Relaxed structures from a DFT study of these cases:
- tricarbonyl(trimethylenemethane)ruthenium adsorbed on a full inhibitor layer of ethanol (bound by EtOH → C2H5O* + ½ H2; 6.7 per nm²) on bare TiN(100)
- the reaction Ru(tmm)(CO)3 → Ru(tmm)(CO)2* + CO* (Ru(tmm)(CO)3 = tricarbonyl(trimethylenemethane)ruthenium) at a full inhibitor layer of ethanol (bound by EtOH → C2H5O* + ½ H2; 6.7 per nm²) on bare TiN(100)
- the reaction [C2H5O]* + Ru(tmm)(CO)3 → [C2H5O]Ru(tmm)(CO)2* + CO (Ru(tmm)(CO)3 = tricarbonyl(trimethylenemethane)ruthenium) at a full inhibitor layer of ethanol (bound by EtOH → C2H5O* + ½ H2; 6.7 per nm²) on bare TiN(100)
- tricarbonyl(trimethylenemethane)ruthenium adsorbed on a full inhibitor layer of ethanol (bound by EtOH → C2H5O* + ½ H2; 6.7 per nm²), less one molecule per cell, on bare TiN(100)
- the reaction Ru(tmm)(CO)3 → Ru(tmm)(CO)2* + CO* (Ru(tmm)(CO)3 = tricarbonyl(trimethylenemethane)ruthenium) at a full inhibitor layer of ethanol (bound by EtOH → C2H5O* + ½ H2; 6.7 per nm²), less one molecule per cell, on bare TiN(100)
- the reaction [C2H5O]* + Ru(tmm)(CO)3 → [C2H5O]Ru(tmm)(CO)2* + CO (Ru(tmm)(CO)3 = tricarbonyl(trimethylenemethane)ruthenium) at a full inhibitor layer of ethanol (bound by EtOH → C2H5O* + ½ H2; 6.7 per nm²), less one molecule per cell, on bare TiN(100)

They can include metastable forms and reference structures, such as a clean host or a free molecule. Learned potentials proposed many of the starting structures, and made any amorphous part.

A slab (C31H66N80O15RuTi80), relaxed in r2SCAN+rVV10 with the first 80 atoms held:
273
Lattice="13.3585 0 0 0 13.3585 0 0 0 30" pbc="T T F"
N 0 0 6
N 6.679 0 6
Ti 4.676 0.668 6
Ti 11.355 0.668 6
N 2.672 1.336 6
N 9.351 1.336 6
Ti 0.668 2.004 6
Ti 7.347 2.004 6
N 5.343 2.672 6
N 12.023 2.672 6
Ti 3.34 3.34 6
Ti 10.019 3.34 6
N 1.336 4.008 6
N 8.015 4.008 6
Ti 6.011 4.676 6
Ti 12.691 4.676 6
N 4.008 5.343 6
N 10.687 5.343 6
Ti 2.004 6.011 6
Ti 8.683 6.011 6
N 0 6.679 6
N 6.679 6.679 6
Ti 4.676 7.347 6
Ti 11.355 7.347 6
N 2.672 8.015 6
N 9.351 8.015 6
Ti 0.668 8.683 6
Ti 7.347 8.683 6
N 5.343 9.351 6
N 12.023 9.351 6
Ti 3.34 10.019 6
Ti 10.019 10.019 6
N 1.336 10.687 6
N 8.015 10.687 6
Ti 6.011 11.355 6
Ti 12.691 11.355 6
N 4.008 12.023 6
N 10.687 12.023 6
Ti 2.004 12.691 6
Ti 8.683 12.691 6
Ti 0 0 8.112
Ti 6.679 0 8.112
N 4.676 0.668 8.112
N 11.355 0.668 8.112
Ti 2.672 1.336 8.112
Ti 9.351 1.336 8.112
N 0.668 2.004 8.112
N 7.347 2.004 8.112
Ti 5.343 2.672 8.112
Ti 12.023 2.672 8.112
N 3.34 3.34 8.112
N 10.019 3.34 8.112
Ti 1.336 4.008 8.112
Ti 8.015 4.008 8.112
N 6.011 4.676 8.112
N 12.691 4.676 8.112
Ti 4.008 5.343 8.112
Ti 10.687 5.343 8.112
N 2.004 6.011 8.112
N 8.683 6.011 8.112
Ti 0 6.679 8.112
Ti 6.679 6.679 8.112
N 4.676 7.347 8.112
N 11.355 7.347 8.112
Ti 2.672 8.015 8.112
Ti 9.351 8.015 8.112
N 0.668 8.683 8.112
N 7.347 8.683 8.112
Ti 5.343 9.351 8.112
Ti 12.023 9.351 8.112
N 3.34 10.019 8.112
N 10.019 10.019 8.112
Ti 1.336 10.687 8.112
Ti 8.015 10.687 8.112
N 6.011 11.355 8.112
N 12.691 11.355 8.112
Ti 4.008 12.023 8.112
Ti 10.687 12.023 8.112
N 2.004 12.691 8.112
N 8.683 12.691 8.112
Ti 4.671 0.642 10.222
Ti 11.349 0.678 10.219
N 9.347 1.333 10.243
Ti 0.667 2.007 10.215
Ti 7.346 2.002 10.232
N 5.346 2.673 10.244
Ti 3.344 3.329 10.223
Ti 10.026 3.367 10.22
N 1.334 4.02 10.235
Ti 12.653 4.647 10.211
Ti 6.021 4.71 10.223
Ti 2.041 6.039 10.215
Ti 8.676 5.976 10.222
N 0.003 6.669 10.234
Ti 4.67 7.319 10.22
Ti 11.351 7.36 10.224
N 9.349 8.013 10.246
Ti 0.669 8.683 10.216
Ti 7.35 8.685 10.228
N 5.347 9.352 10.243
Ti 3.343 10.008 10.218
Ti 10.024 10.045 10.223
N 1.333 10.698 10.233
Ti 12.65 11.325 10.211
Ti 6.02 11.391 10.224
Ti 8.673 12.649 10.226
Ti 2.043 12.719 10.21
N 0.002 13.347 10.232
N 6.682 0.005 10.265
N 2.675 1.342 10.256
N 12.019 2.666 10.257
N 8.013 4 10.262
N 4.011 5.336 10.266
N 10.684 5.351 10.264
N 6.683 6.686 10.261
N 2.675 8.02 10.255
N 12.019 9.346 10.258
N 8.012 10.679 10.268
N 4.011 12.016 10.264
N 10.682 12.029 10.265
Ti 13.355 0.014 12.199
Ti 9.354 1.34 12.211
Ti 5.341 2.669 12.217
Ti 1.333 3.992 12.209
Ti 0 6.699 12.202
Ti 9.357 8.018 12.218
Ti 5.34 9.35 12.21
Ti 1.339 10.672 12.203
N 4.67 0.683 12.318
N 11.361 0.674 12.292
N 0.666 2.002 12.29
N 7.347 2 12.31
N 3.331 3.329 12.307
N 10.025 3.323 12.308
N 6.019 4.666 12.303
N 12.705 4.676 12.303
N 1.989 6.012 12.325
N 8.683 6.021 12.306
N 4.673 7.362 12.312
N 11.364 7.36 12.315
N 0.67 8.684 12.294
N 7.347 8.684 12.302
N 3.334 10.009 12.305
N 10.026 10.005 12.325
N 6.008 11.343 12.301
N 12.705 11.359 12.307
N 1.985 12.691 12.309
N 8.68 12.697 12.309
Ti 10.709 5.33 12.533
Ti 3.99 5.355 12.53
Ti 3.987 12.032 12.531
Ti 10.698 12.016 12.544
Ti 2.664 1.346 12.562
Ti 12.032 2.663 12.586
Ti 8.006 4.007 12.572
Ti 6.695 6.68 12.571
Ti 2.671 8.026 12.567
Ti 12.03 9.35 12.572
Ti 8.003 10.672 12.619
Ti 6.69 13.353 12.582
O 3.952 11.87 14.348
O 6.649 0.092 14.393
O 2.495 1.298 14.386
O 12.093 2.648 14.381
O 8.047 3.901 14.374
O 4.025 5.164 14.353
O 10.731 5.482 14.354
O 6.668 6.795 14.376
O 2.56 7.997 14.389
O 12.23 9.445 14.389
O 7.96 10.637 14.394
O 10.7 12.223 14.363
H 4.491 3.188 14.635
H 10.576 0.882 14.71
H 10.387 7.46 14.753
H 4.242 9.894 14.81
H 0.592 0.755 14.937
H 13.355 4.928 14.931
H 0.81 9.897 14.893
H 13.003 11.252 14.949
H 1.16 3.57 15.063
C 4.655 4.173 15.115
H 5.735 4.367 15.136
H 1.952 6.175 15.071
H 1.839 12.841 15.055
H 9.136 13.287 15.139
C 10.236 13.29 15.149
C 1.645 0.551 15.215
H 6.211 1.908 15.221
H 8.459 2.096 15.236
C 10.209 6.467 15.202
H 0.729 7.472 15.15
H 4.938 7.522 15.178
H 6.317 8.646 15.161
C 13.135 10.184 15.171
C 4.461 10.896 15.216
H 4.904 0.705 15.26
H 9.772 3.289 15.262
H 9.122 6.323 15.289
C 1.8 7.237 15.292
C 6.022 7.598 15.329
H 5.55 11.017 15.268
C 5.987 0.842 15.378
C 8.689 3.163 15.378
C 0.297 4.066 15.527
C 12.485 3.112 15.637
H 10.14 9.842 15.637
C 8.151 10.64 15.775
H 8.873 8.632 15.9
H 11.637 3.625 16.103
H 8.423 11.651 16.091
C 9.209 9.634 16.165
H 12.734 2.249 16.27
H 7.198 10.397 16.268
H 11.963 6.569 16.448
H 3.007 3.893 16.467
C 4.076 4.1 16.514
H 0.605 4.424 16.515
H 2.75 10.879 16.523
C 10.884 6.433 16.56
C 3.833 11.008 16.591
C 10.765 13.2 16.568
H 11.858 13.194 16.562
C 1.863 0.903 16.674
C 6.393 7.175 16.738
C 2.208 7.523 16.723
C 12.921 9.936 16.651
C 6.435 0.43 16.768
C 8.239 3.61 16.755
H 7.504 0.609 16.904
H 1.64 1.955 16.854
H 7.169 3.44 16.891
H 8.434 4.675 16.892
H 6.136 6.128 16.9
H 3.253 7.247 16.876
H 7.464 7.292 16.917
H 12.994 8.874 16.885
H 6.242 12.728 16.935
H 2.903 0.721 16.951
H 4.223 5.043 17.044
H 2.088 8.58 16.964
H 11.936 10.29 16.956
H 4.037 11.985 17.033
H 4.554 3.301 17.087
H 10.705 5.478 17.061
H 10.422 12.287 17.059
H 10.431 0.702 17.154
H 10.507 7.235 17.198
H 9.388 9.663 17.244
H 0.315 10.472 17.236
H 1.22 0.293 17.315
H 4.229 10.234 17.254
H 1.588 6.942 17.412
H 5.894 1.004 17.525
H 8.778 3.055 17.528
H 5.855 7.785 17.469
H 1.739 3.332 18.633
O 11.366 2.975 18.715
H 2.277 5.08 18.802
O 12.725 7.444 19.195
C 12.07 3.64 19.327
C 1.806 4.216 19.255
C 12.908 6.396 19.617
Ru 13.275 4.68 20.382
H 1.025 2.057 20.608
C 1.88 4.05 20.672
H 2.279 6.152 21.028
C 1.109 2.964 21.194
C 1.813 5.261 21.429
C 12.112 4.882 21.885
H 1.032 2.848 22.268
H 1.753 5.199 22.508
O 11.452 5.003 22.811

A slab (C31H66N80O15RuTi80), relaxed in r2SCAN+rVV10 with the first 80 atoms held:
273
Lattice="13.3585 0 0 0 13.3585 0 0 0 30" pbc="T T F"
N 0 0 6
N 6.679 0 6
Ti 4.676 0.668 6
Ti 11.355 0.668 6
N 2.672 1.336 6
N 9.351 1.336 6
Ti 0.668 2.004 6
Ti 7.347 2.004 6
N 5.343 2.672 6
N 12.023 2.672 6
Ti 3.34 3.34 6
Ti 10.019 3.34 6
N 1.336 4.008 6
N 8.015 4.008 6
Ti 6.011 4.676 6
Ti 12.691 4.676 6
N 4.008 5.343 6
N 10.687 5.343 6
Ti 2.004 6.011 6
Ti 8.683 6.011 6
N 0 6.679 6
N 6.679 6.679 6
Ti 4.676 7.347 6
Ti 11.355 7.347 6
N 2.672 8.015 6
N 9.351 8.015 6
Ti 0.668 8.683 6
Ti 7.347 8.683 6
N 5.343 9.351 6
N 12.023 9.351 6
Ti 3.34 10.019 6
Ti 10.019 10.019 6
N 1.336 10.687 6
N 8.015 10.687 6
Ti 6.011 11.355 6
Ti 12.691 11.355 6
N 4.008 12.023 6
N 10.687 12.023 6
Ti 2.004 12.691 6
Ti 8.683 12.691 6
Ti 0 0 8.112
Ti 6.679 0 8.112
N 4.676 0.668 8.112
N 11.355 0.668 8.112
Ti 2.672 1.336 8.112
Ti 9.351 1.336 8.112
N 0.668 2.004 8.112
N 7.347 2.004 8.112
Ti 5.343 2.672 8.112
Ti 12.023 2.672 8.112
N 3.34 3.34 8.112
N 10.019 3.34 8.112
Ti 1.336 4.008 8.112
Ti 8.015 4.008 8.112
N 6.011 4.676 8.112
N 12.691 4.676 8.112
Ti 4.008 5.343 8.112
Ti 10.687 5.343 8.112
N 2.004 6.011 8.112
N 8.683 6.011 8.112
Ti 0 6.679 8.112
Ti 6.679 6.679 8.112
N 4.676 7.347 8.112
N 11.355 7.347 8.112
Ti 2.672 8.015 8.112
Ti 9.351 8.015 8.112
N 0.668 8.683 8.112
N 7.347 8.683 8.112
Ti 5.343 9.351 8.112
Ti 12.023 9.351 8.112
N 3.34 10.019 8.112
N 10.019 10.019 8.112
Ti 1.336 10.687 8.112
Ti 8.015 10.687 8.112
N 6.011 11.355 8.112
N 12.691 11.355 8.112
Ti 4.008 12.023 8.112
Ti 10.687 12.023 8.112
N 2.004 12.691 8.112
N 8.683 12.691 8.112
Ti 4.671 0.627 10.215
N 9.355 1.333 10.246
Ti 0.656 1.979 10.25
Ti 7.346 2.003 10.225
N 5.344 2.669 10.241
Ti 3.341 3.335 10.222
Ti 10.03 3.363 10.225
N 1.332 4.014 10.237
Ti 12.654 4.646 10.214
Ti 6.016 4.709 10.217
Ti 2.042 6.044 10.211
Ti 8.675 5.974 10.219
N 0.002 6.669 10.237
Ti 4.664 7.317 10.218
Ti 11.349 7.356 10.221
N 9.349 8.015 10.242
Ti 0.66 8.688 10.218
Ti 7.352 8.688 10.22
N 12.019 9.349 10.249
N 5.345 9.351 10.239
Ti 3.341 10.016 10.219
Ti 10.033 10.046 10.223
N 1.33 10.697 10.24
Ti 6.026 11.386 10.218
Ti 2.012 12.718 10.235
Ti 8.678 12.652 10.228
N 0.003 13.345 10.204
N 6.685 0.004 10.259
Ti 11.38 0.673 10.253
N 2.674 1.34 10.259
N 12.022 2.667 10.268
N 8.013 3.999 10.262
N 4.009 5.337 10.263
N 10.682 5.349 10.266
N 6.681 6.686 10.259
N 2.672 8.024 10.255
N 8.017 10.68 10.264
Ti 12.66 11.353 10.251
N 4.009 12.013 10.258
N 10.686 12.031 10.277
Ti 9.364 1.343 12.217
Ti 5.343 2.671 12.206
Ti 1.341 3.991 12.206
Ti 13.355 6.695 12.205
Ti 9.353 8.023 12.213
Ti 5.341 9.35 12.204
Ti 1.337 10.668 12.213
Ti 0.001 0.031 12.291
N 4.681 0.669 12.301
N 11.347 0.692 12.308
N 0.684 2.032 12.321
N 7.346 1.997 12.302
N 3.343 3.339 12.302
N 10.023 3.328 12.32
N 6.011 4.666 12.303
N 12.7 4.687 12.32
N 1.989 6.011 12.326
N 8.669 6.022 12.294
N 4.668 7.364 12.293
N 11.357 7.356 12.3
N 0.663 8.68 12.301
N 7.346 8.686 12.286
N 3.338 10.007 12.309
N 10.023 10.006 12.324
N 6.012 11.337 12.29
N 12.69 11.324 12.332
N 2.019 12.676 12.295
N 8.68 12.695 12.302
Ti 2.7 1.324 12.521
Ti 3.993 5.347 12.547
Ti 10.688 5.344 12.534
Ti 6.69 6.683 12.536
Ti 12.033 2.7 12.643
Ti 7.993 4.004 12.561
Ti 2.671 8.025 12.568
Ti 12.022 9.339 12.609
Ti 8.002 10.668 12.607
Ti 3.996 12.008 12.572
Ti 10.69 12.014 12.559
Ti 6.69 13.349 12.559
O 10.588 5.546 14.346
O 6.637 6.868 14.346
O 6.642 0.088 14.376
O 2.724 1.396 14.356
O 12.092 2.774 14.437
O 7.971 3.912 14.365
O 4.031 5.241 14.367
O 2.572 8.028 14.378
O 12.118 9.295 14.421
O 7.946 10.628 14.377
O 3.958 11.873 14.362
O 10.644 12.281 14.383
C 0.118 13.322 14.444
H 10.497 0.949 14.652
H 10.039 7.48 14.751
H 6.094 8.787 14.819
H 9 0.014 14.921
H 2.494 3.317 15.018
C 10.089 0.015 15.077
H 4.869 0.766 15.136
H 6.194 1.951 15.088
H 1.056 2.292 15.089
H 4.645 3.441 15.123
H 8.813 6.231 15.089
C 9.884 6.456 15.149
H 4.879 7.531 15.14
C 2.137 2.299 15.235
H 5.813 4.766 15.243
H 0.802 7.452 15.229
C 5.952 7.753 15.188
H 0.534 10.016 15.161
H 3.823 10.013 15.198
C 5.947 0.895 15.292
H 8.445 2.148 15.278
C 4.75 4.52 15.331
H 12.584 5.278 15.325
H 2.134 6.276 15.317
C 8.593 3.229 15.416
H 9.667 3.428 15.357
H 0.736 4.361 15.423
C 1.887 7.341 15.391
C 12.818 9.995 15.423
H 12.454 11.026 15.438
C 4.144 11.031 15.464
O 0.237 13.264 15.573
H 5.218 11 15.694
C 12.287 3.2 15.757
C 8.005 10.745 15.764
C 13.1 4.479 15.852
H 10.127 10.517 15.868
H 9.238 9.005 16.028
H 7.995 11.808 16.024
H 11.312 3.355 16.231
H 7.099 10.299 16.196
H 12.771 2.384 16.311
C 9.24 10.06 16.301
H 2.294 11.563 16.445
C 10.402 0.006 16.564
C 10.371 6.418 16.586
C 6.468 7.657 16.612
C 6.324 0.556 16.722
C 2.474 1.918 16.67
C 4.237 4.82 16.728
H 11.396 6.776 16.664
H 7.515 7.952 16.669
C 3.364 11.526 16.667
H 11.476 13.331 16.741
H 2.238 0.865 16.813
C 8.036 3.658 16.76
H 3.177 4.572 16.825
C 2.275 7.882 16.753
H 12.988 8.335 16.8
C 12.633 9.365 16.788
H 7.394 0.692 16.894
H 3.53 2.072 16.892
H 6.99 3.361 16.86
H 8.096 4.741 16.869
H 13.214 4.765 16.902
H 3.354 7.805 16.893
H 1.993 8.931 16.851
H 10.014 0.921 17.022
H 10.329 5.4 16.976
H 4.354 5.877 16.961
H 6.386 6.631 16.975
H 3.69 12.528 16.951
H 6.066 12.879 16.952
H 11.581 9.365 17.07
H 9.946 12.512 17.068
H 9.741 7.049 17.219
H 1.889 2.602 17.34
H 5.889 8.306 17.275
H 5.785 1.204 17.419
H 9.28 10.136 17.391
H 4.797 4.243 17.469
H 1.783 7.316 17.548
H 13.188 9.934 17.536
H 3.515 10.859 17.519
H 8.603 3.195 17.572
O 0.196 12.237 18.695
C 0.602 13.311 18.77
C 12.943 2.534 18.914
O 11.908 3.036 18.954
Ru 1.262 1.694 19.072
H 4.099 1.438 19.316
H 3.199 3.777 19.395
C 3.266 1.135 19.942
C 2.391 3.404 20.016
H 3.314 0.133 20.35
H 1.759 4.15 20.479
C 2.531 2.133 20.642
C 1.296 1.636 21.211
H 1.286 0.636 21.628
H 0.624 2.343 21.685

A slab (C31H66N80O15RuTi80), relaxed in r2SCAN+rVV10 with the first 80 atoms held:
273
Lattice="13.3585 0 0 0 13.3585 0 0 0 30" pbc="T T F"
N 0 0 6
N 6.679 0 6
Ti 4.676 0.668 6
Ti 11.355 0.668 6
N 2.672 1.336 6
N 9.351 1.336 6
Ti 0.668 2.004 6
Ti 7.347 2.004 6
N 5.343 2.672 6
N 12.023 2.672 6
Ti 3.34 3.34 6
Ti 10.019 3.34 6
N 1.336 4.008 6
N 8.015 4.008 6
Ti 6.011 4.676 6
Ti 12.691 4.676 6
N 4.008 5.343 6
N 10.687 5.343 6
Ti 2.004 6.011 6
Ti 8.683 6.011 6
N 0 6.679 6
N 6.679 6.679 6
Ti 4.676 7.347 6
Ti 11.355 7.347 6
N 2.672 8.015 6
N 9.351 8.015 6
Ti 0.668 8.683 6
Ti 7.347 8.683 6
N 5.343 9.351 6
N 12.023 9.351 6
Ti 3.34 10.019 6
Ti 10.019 10.019 6
N 1.336 10.687 6
N 8.015 10.687 6
Ti 6.011 11.355 6
Ti 12.691 11.355 6
N 4.008 12.023 6
N 10.687 12.023 6
Ti 2.004 12.691 6
Ti 8.683 12.691 6
Ti 0 0 8.112
Ti 6.679 0 8.112
N 4.676 0.668 8.112
N 11.355 0.668 8.112
Ti 2.672 1.336 8.112
Ti 9.351 1.336 8.112
N 0.668 2.004 8.112
N 7.347 2.004 8.112
Ti 5.343 2.672 8.112
Ti 12.023 2.672 8.112
N 3.34 3.34 8.112
N 10.019 3.34 8.112
Ti 1.336 4.008 8.112
Ti 8.015 4.008 8.112
N 6.011 4.676 8.112
N 12.691 4.676 8.112
Ti 4.008 5.343 8.112
Ti 10.687 5.343 8.112
N 2.004 6.011 8.112
N 8.683 6.011 8.112
Ti 0 6.679 8.112
Ti 6.679 6.679 8.112
N 4.676 7.347 8.112
N 11.355 7.347 8.112
Ti 2.672 8.015 8.112
Ti 9.351 8.015 8.112
N 0.668 8.683 8.112
N 7.347 8.683 8.112
Ti 5.343 9.351 8.112
Ti 12.023 9.351 8.112
N 3.34 10.019 8.112
N 10.019 10.019 8.112
Ti 1.336 10.687 8.112
Ti 8.015 10.687 8.112
N 6.011 11.355 8.112
N 12.691 11.355 8.112
Ti 4.008 12.023 8.112
Ti 10.687 12.023 8.112
N 2.004 12.691 8.112
N 8.683 12.691 8.112
Ti 4.671 0.628 10.216
N 9.355 1.333 10.246
Ti 0.656 1.98 10.249
Ti 7.346 2.003 10.226
N 5.344 2.669 10.241
Ti 3.341 3.334 10.223
Ti 10.03 3.363 10.225
N 1.332 4.014 10.237
Ti 12.654 4.646 10.215
Ti 6.016 4.709 10.218
Ti 2.042 6.044 10.212
Ti 8.675 5.974 10.219
N 0.002 6.669 10.237
Ti 4.664 7.317 10.218
Ti 11.35 7.357 10.221
N 9.349 8.015 10.242
Ti 0.66 8.687 10.218
Ti 7.352 8.688 10.22
N 12.019 9.349 10.249
N 5.345 9.351 10.239
Ti 3.341 10.015 10.219
Ti 10.033 10.046 10.223
N 1.33 10.697 10.24
Ti 6.025 11.386 10.219
Ti 12.66 11.353 10.25
Ti 2.012 12.718 10.234
Ti 8.678 12.652 10.228
N 0.003 13.345 10.204
N 6.685 0.004 10.259
Ti 11.38 0.675 10.251
N 2.673 1.34 10.259
N 12.023 2.667 10.267
N 8.013 3.999 10.262
N 4.009 5.337 10.263
N 10.683 5.349 10.265
N 6.681 6.686 10.259
N 2.672 8.024 10.255
N 8.017 10.68 10.264
N 4.009 12.013 10.257
N 10.686 12.032 10.277
Ti 9.364 1.343 12.218
Ti 5.343 2.67 12.207
Ti 1.34 3.991 12.207
Ti 13.355 6.695 12.205
Ti 9.353 8.022 12.213
Ti 5.342 9.35 12.204
Ti 1.337 10.668 12.213
Ti 0.002 0.03 12.29
N 4.68 0.669 12.3
N 11.348 0.693 12.305
N 0.683 2.032 12.321
N 7.345 1.997 12.303
N 3.342 3.339 12.304
N 10.023 3.328 12.32
N 6.01 4.666 12.304
N 12.7 4.686 12.321
N 1.989 6.011 12.327
N 8.669 6.022 12.293
N 4.669 7.363 12.294
N 11.357 7.356 12.3
N 0.663 8.68 12.301
N 7.347 8.686 12.287
N 3.338 10.008 12.308
N 10.023 10.006 12.324
N 6.012 11.337 12.29
N 12.69 11.325 12.333
N 2.018 12.676 12.295
N 8.679 12.695 12.301
Ti 2.699 1.323 12.522
Ti 3.993 5.347 12.549
Ti 10.687 5.344 12.534
Ti 6.69 6.683 12.535
Ti 12.033 2.699 12.644
Ti 7.993 4.004 12.563
Ti 2.671 8.026 12.569
Ti 12.022 9.339 12.61
Ti 8.003 10.668 12.61
Ti 3.995 12.008 12.571
Ti 10.691 12.015 12.554
Ti 6.689 13.348 12.557
O 10.586 5.546 14.345
O 6.639 6.867 14.346
O 6.638 0.086 14.375
O 2.723 1.387 14.357
O 12.091 2.773 14.44
O 7.974 3.913 14.366
O 4.029 5.241 14.368
O 2.576 8.033 14.378
O 12.118 9.298 14.422
O 7.95 10.63 14.38
O 3.956 11.874 14.362
O 10.641 12.294 14.377
C 0.12 13.32 14.443
H 10.426 0.962 14.605
H 10.053 7.484 14.751
H 6.101 8.787 14.82
H 8.965 13.339 14.913
H 2.507 3.305 15.032
C 10.055 0.022 15.054
H 4.869 0.768 15.136
H 6.194 1.953 15.076
H 1.064 2.286 15.107
H 4.653 3.447 15.131
H 8.818 6.243 15.093
H 4.884 7.532 15.143
C 2.147 2.287 15.245
H 5.813 4.78 15.247
C 9.891 6.461 15.151
H 0.811 7.459 15.238
C 5.957 7.752 15.189
H 0.525 10.039 15.163
H 3.844 10.015 15.202
C 5.947 0.899 15.288
H 8.436 2.152 15.287
H 0.75 4.374 15.339
C 4.751 4.527 15.335
H 12.603 5.302 15.276
H 2.147 6.288 15.333
C 8.59 3.232 15.422
H 9.666 3.424 15.367
C 1.897 7.353 15.399
C 12.809 10.005 15.425
H 12.434 11.032 15.441
C 4.159 11.036 15.463
O 0.241 13.259 15.572
C 12.304 3.232 15.746
H 5.235 11.015 15.684
C 13.129 4.505 15.798
C 8.006 10.744 15.768
H 10.13 10.538 15.874
H 9.256 9.017 16.034
H 7.983 11.806 16.031
H 11.335 3.409 16.226
H 7.104 10.287 16.197
H 12.788 2.426 16.317
C 9.247 10.072 16.306
C 10.391 0.056 16.535
H 2.314 11.554 16.461
C 10.382 6.42 16.586
C 6.476 7.655 16.612
H 11.468 0.091 16.694
C 6.328 0.569 16.719
C 2.489 1.898 16.677
C 4.236 4.828 16.731
H 11.413 6.764 16.659
H 7.525 7.945 16.666
C 3.386 11.528 16.673
H 2.235 0.85 16.824
C 8.029 3.669 16.761
H 3.181 4.566 16.833
H 13.28 4.806 16.839
C 2.285 7.908 16.755
H 13 8.347 16.803
H 1.999 8.956 16.844
C 12.632 9.372 16.79
H 7.4 0.7 16.886
H 3.549 2.036 16.892
H 6.981 3.38 16.858
H 8.096 4.753 16.867
H 3.366 7.837 16.893
H 9.954 0.951 16.987
H 10.328 5.403 16.979
H 4.34 5.888 16.958
H 6.389 6.631 16.977
H 3.705 12.534 16.95
H 6.064 12.897 16.96
H 11.581 9.36 17.073
H 9.998 12.542 17.058
H 9.764 7.061 17.219
H 1.923 2.596 17.349
H 5.903 8.309 17.275
H 5.798 1.228 17.412
H 9.284 10.151 17.396
H 4.807 4.264 17.474
H 13.181 9.949 17.537
H 3.554 10.864 17.525
H 8.589 3.207 17.578
H 1.798 7.347 17.556
O 13.244 12.364 18.636
C 0.411 0.025 18.721
C 13.064 2.711 18.946
O 12.091 3.327 19.003
Ru 1.271 1.67 19.059
H 4.054 1.045 19.261
H 3.454 3.477 19.439
C 3.193 0.828 19.884
C 2.611 3.184 20.056
H 3.113 13.172 20.252
C 2.594 1.882 20.631
H 2.085 3.986 20.558
C 1.31 1.523 21.195
H 1.177 0.517 21.575
H 0.737 2.289 21.702
